Relaxed structures from a DFT study of gaseous triaz; name: the neutral radical of the 1,3-diisopropyltriazenido ligand

They can include metastable forms and fragments. An ion may have rearranged or come apart. Learned potentials proposed many of the starting structures.

The neutral form of the molecule with SMILES CC(C)[N]N=NC(C)C (6 C, 14 H and 3 N atoms, doublet), relaxed in ωB97X-D3(BJ):
23
pbc="F F F"
C -3.403 0.085 -0.732
C -2.26 0.067 0.277
C -2.551 0.931 1.505
N -1.049 0.587 -0.387
N 0.006 0.038 -0.003
N 1.164 0.51 -0.017
C 2.218 -0.519 -0.09
C 3.428 -0.023 0.694
C 2.545 -0.779 -1.562
H -4.331 -0.289 -0.271
H -3.168 -0.545 -1.603
H -3.581 1.111 -1.089
H -2.066 -0.969 0.603
H -2.703 1.981 1.207
H -3.462 0.579 2.015
H -1.715 0.894 2.22
H 1.835 -1.449 0.363
H 3.798 0.923 0.269
H 4.242 -0.763 0.659
H 3.165 0.157 1.748
H 3.341 -1.534 -1.652
H 1.658 -1.143 -2.104
H 2.888 0.148 -2.049

The cation of the molecule with SMILES CC(C)[N]N=NC(C)C (6 C, 14 H and 3 N atoms, charge +1, singlet), relaxed in ωB97X-D3(BJ):
23
pbc="F F F"
C -2.163 1.924 1.809
C -1.839 0.854 0.774
C -1.424 -0.488 1.35
N -0.752 1.441 -0.118
N 0.318 0.977 -0.175
N 1.441 0.661 -0.224
C 1.956 -0.343 -1.249
C 0.904 -0.663 -2.294
C 2.468 -1.54 -0.459
H -3.031 1.588 2.394
H -2.417 2.88 1.33
H -1.319 2.078 2.498
H -2.676 0.747 0.068
H -0.562 -0.388 2.029
H -2.262 -0.891 1.936
H -1.19 -1.221 0.562
H 2.801 0.207 -1.688
H 0.045 -1.196 -1.855
H 1.352 -1.325 -3.048
H 0.548 0.24 -2.815
H 2.964 -2.231 -1.156
H 3.198 -1.235 0.304
H 1.64 -2.078 0.028

The anion of the molecule with SMILES CC(C)[N]N=NC(C)C (6 C, 14 H and 3 N atoms, charge -1, singlet), relaxed in ωB97X-D3(BJ):
23
pbc="F F F"
C 2.519 -0.747 1.427
C 2.003 -0.658 -0.016
C 2.834 0.34 -0.828
N 0.604 -0.251 -0.042
N -0.166 -1.291 -0.141
N -1.445 -1.156 -0.102
C -1.951 0.208 0.088
C -3.387 0.1 0.601
C -1.896 1.023 -1.211
H 1.928 -1.488 1.988
H 2.399 0.229 1.929
H 3.586 -1.038 1.474
H 2.102 -1.663 -0.475
H 2.489 0.362 -1.875
H 3.91 0.088 -0.817
H 2.71 1.356 -0.416
H -1.327 0.733 0.84
H -3.84 1.096 0.762
H -3.416 -0.457 1.552
H -4.008 -0.454 -0.125
H -2.517 0.539 -1.986
H -2.273 2.053 -1.06
H -0.858 1.077 -1.569

The neutral form of the molecule with SMILES CC(C)N=N[N] (3 C, 7 H and 3 N atoms, singlet), relaxed in ωB97X-D3(BJ):
13
pbc="F F F"
C 0.186 1.482 0.599
C 0.06 0.221 -0.245
C -1.104 -0.665 0.193
N 1.357 -0.503 -0.129
N 1.473 -1.447 -0.901
N 1.665 -2.327 -1.575
H 0.353 1.218 1.654
H 1.032 2.096 0.26
H -0.735 2.081 0.529
H -0.08 0.507 -1.304
H -1.166 -1.58 -0.416
H -0.985 -0.958 1.248
H -2.057 -0.124 0.086

The cation of the molecule with SMILES CC(C)N=N[N] (3 C, 7 H and 3 N atoms, charge +1, doublet), relaxed in ωB97X-D3(BJ):
13
pbc="F F F"
C 0.095 0.938 0.926
C 0.086 0.338 -0.467
C -1.222 -0.431 -0.831
N 1.16 -0.617 -0.745
N 1.723 -1.158 0.251
N 2.307 -1.706 1.025
H -0.111 0.18 1.698
H 1.049 1.442 1.146
H -0.701 1.693 0.987
H 0.237 1.09 -1.263
H -1.173 -0.854 -1.843
H -1.417 -1.226 -0.098
H -2.033 0.311 -0.788

The anion of the molecule with SMILES CC(C)N=N[N] (3 C, 7 H and 3 N atoms, charge -1, doublet), relaxed in ωB97X-D3(BJ):
13
pbc="F F F"
C 0.637 1.446 0.005
C 0.042 0.071 -0.305
C -1.244 -0.153 0.509
N 1.065 -0.929 -0.026
N 0.742 -2.071 -0.626
N 1.298 -3.129 -0.612
H 0.959 1.483 1.06
H 1.527 1.626 -0.619
H -0.092 2.259 -0.168
H -0.244 0.057 -1.381
H -1.656 -1.151 0.286
H -1.014 -0.118 1.588
H -2.02 0.605 0.287

The neutral form of the molecule with SMILES CC=NN=NC(C)C (5 C, 11 H and 3 N atoms, singlet), relaxed in ωB97X-D3(BJ):
19
pbc="F F F"
C 4.081 -0.399 0.267
C 2.619 -0.488 0.56
N 1.754 0.009 -0.23
N 0.448 -0.214 0.284
N -0.394 0.278 -0.457
C -1.766 0.074 0.039
C -2.529 -0.716 -1.022
C -2.377 1.451 0.29
H 4.599 0.127 1.086
H 4.518 -1.41 0.208
H 4.255 0.132 -0.678
H 2.289 -0.996 1.482
H -1.727 -0.499 0.982
H -2.53 -0.172 -1.98
H -3.573 -0.868 -0.705
H -2.069 -1.702 -1.186
H -1.809 1.999 1.057
H -2.373 2.048 -0.635
H -3.417 1.348 0.637

The cation of the molecule with SMILES CC=NN=NC(C)C (5 C, 11 H and 3 N atoms, charge +1, doublet), relaxed in ωB97X-D3(BJ):
19
pbc="F F F"
C 3.738 -0.769 -1.304
C 2.281 -0.705 -1.064
N 1.833 -0.183 0.023
N 0.457 -0.19 0.11
N -0.179 0.22 1.002
C -1.67 0.248 1.124
C -2.331 -0.569 0.025
C -2.074 1.72 1.167
H 4.028 -1.823 -1.458
H 3.968 -0.243 -2.246
H 4.309 -0.334 -0.475
H 1.589 -1.105 -1.819
H -1.829 -0.207 2.115
H -2.144 -0.124 -0.964
H -3.416 -0.569 0.202
H -1.984 -1.613 0.029
H -1.542 2.263 1.96
H -1.882 2.209 0.199
H -3.152 1.774 1.374

The anion of the molecule with SMILES CC=NN=NC(C)C (5 C, 11 H and 3 N atoms, charge -1, doublet), relaxed in ωB97X-D3(BJ):
19
pbc="F F F"
C 1.663 2.791 -0.552
C 2.3 1.58 -1.176
N 1.861 0.344 -1.031
N 0.783 0.217 -0.271
N 0.394 -1.033 -0.156
C -0.816 -1.082 0.655
C -2.052 -0.674 -0.161
C -0.972 -2.497 1.213
H 2.215 3.709 -0.817
H 1.623 2.706 0.551
H 0.609 2.908 -0.872
H 3.194 1.698 -1.801
H -0.728 -0.371 1.505
H -1.91 0.343 -0.558
H -2.975 -0.696 0.448
H -2.179 -1.359 -1.018
H -1.882 -2.595 1.832
H -1.033 -3.223 0.384
H -0.096 -2.767 1.825

The neutral form of the molecule with SMILES CC(C)=NN=NC(C)C (6 C, 13 H and 3 N atoms, singlet), relaxed in ωB97X-D3(BJ):
22
pbc="F F F"
C -1.64 -0.515 -1.679
C -1.845 0.842 -1.048
C -2.694 1.844 -1.78
N -1.324 1.194 0.058
N -0.605 0.231 0.74
N 0.611 0.346 0.607
C 1.359 -0.649 1.397
C 2.256 0.107 2.374
C 2.158 -1.512 0.424
H -1.666 -1.305 -0.913
H -2.405 -0.717 -2.442
H -0.651 -0.559 -2.162
H -2.288 2.019 -2.79
H -2.728 2.794 -1.231
H -3.719 1.455 -1.904
H 0.64 -1.275 1.953
H 2.853 -0.6 2.972
H 2.945 0.771 1.83
H 1.656 0.722 3.062
H 2.758 -2.254 0.972
H 2.839 -0.887 -0.176
H 1.489 -2.051 -0.266

The cation of the molecule with SMILES CC(C)=NN=NC(C)C (6 C, 13 H and 3 N atoms, charge +1, doublet), relaxed in ωB97X-D3(BJ):
22
pbc="F F F"
C 0.136 0.272 -2.509
C 0.531 1.457 -1.689
C 0.859 2.734 -2.387
N 0.61 1.496 -0.397
N 0.327 0.334 0.256
N 0.336 0.16 1.416
C 0.003 -1.122 2.109
C -0.177 -2.266 1.123
C -1.209 -0.839 2.993
H 0.106 -0.662 -1.935
H -0.863 0.469 -2.932
H 0.824 0.169 -3.361
H 1.779 2.585 -2.976
H 1.009 3.557 -1.677
H 0.058 2.984 -3.1
H 0.891 -1.278 2.744
H -0.354 -3.191 1.691
H -1.049 -2.092 0.474
H 0.719 -2.414 0.503
H -1.405 -1.729 3.609
H -2.102 -0.637 2.383
H -1.029 0.013 3.663

The anion of the molecule with SMILES CC(C)=NN=NC(C)C (6 C, 13 H and 3 N atoms, charge -1, doublet), relaxed in ωB97X-D3(BJ):
22
pbc="F F F"
C -1.812 -1.295 -1.638
C -1.793 0.207 -1.545
C -2.705 1.012 -2.43
N -1.005 0.863 -0.715
N -0.221 0.109 0.045
N 0.527 0.825 0.857
C 1.391 -0.067 1.618
C 1.879 0.673 2.864
C 2.576 -0.559 0.773
H -2.059 -1.754 -0.662
H -2.543 -1.641 -2.39
H -0.815 -1.694 -1.902
H -2.514 0.835 -3.509
H -2.554 2.084 -2.227
H -3.777 0.776 -2.263
H 0.817 -0.963 1.939
H 2.548 0.043 3.479
H 2.43 1.583 2.569
H 1.023 0.99 3.482
H 3.229 -1.251 1.339
H 3.182 0.301 0.438
H 2.198 -1.077 -0.122
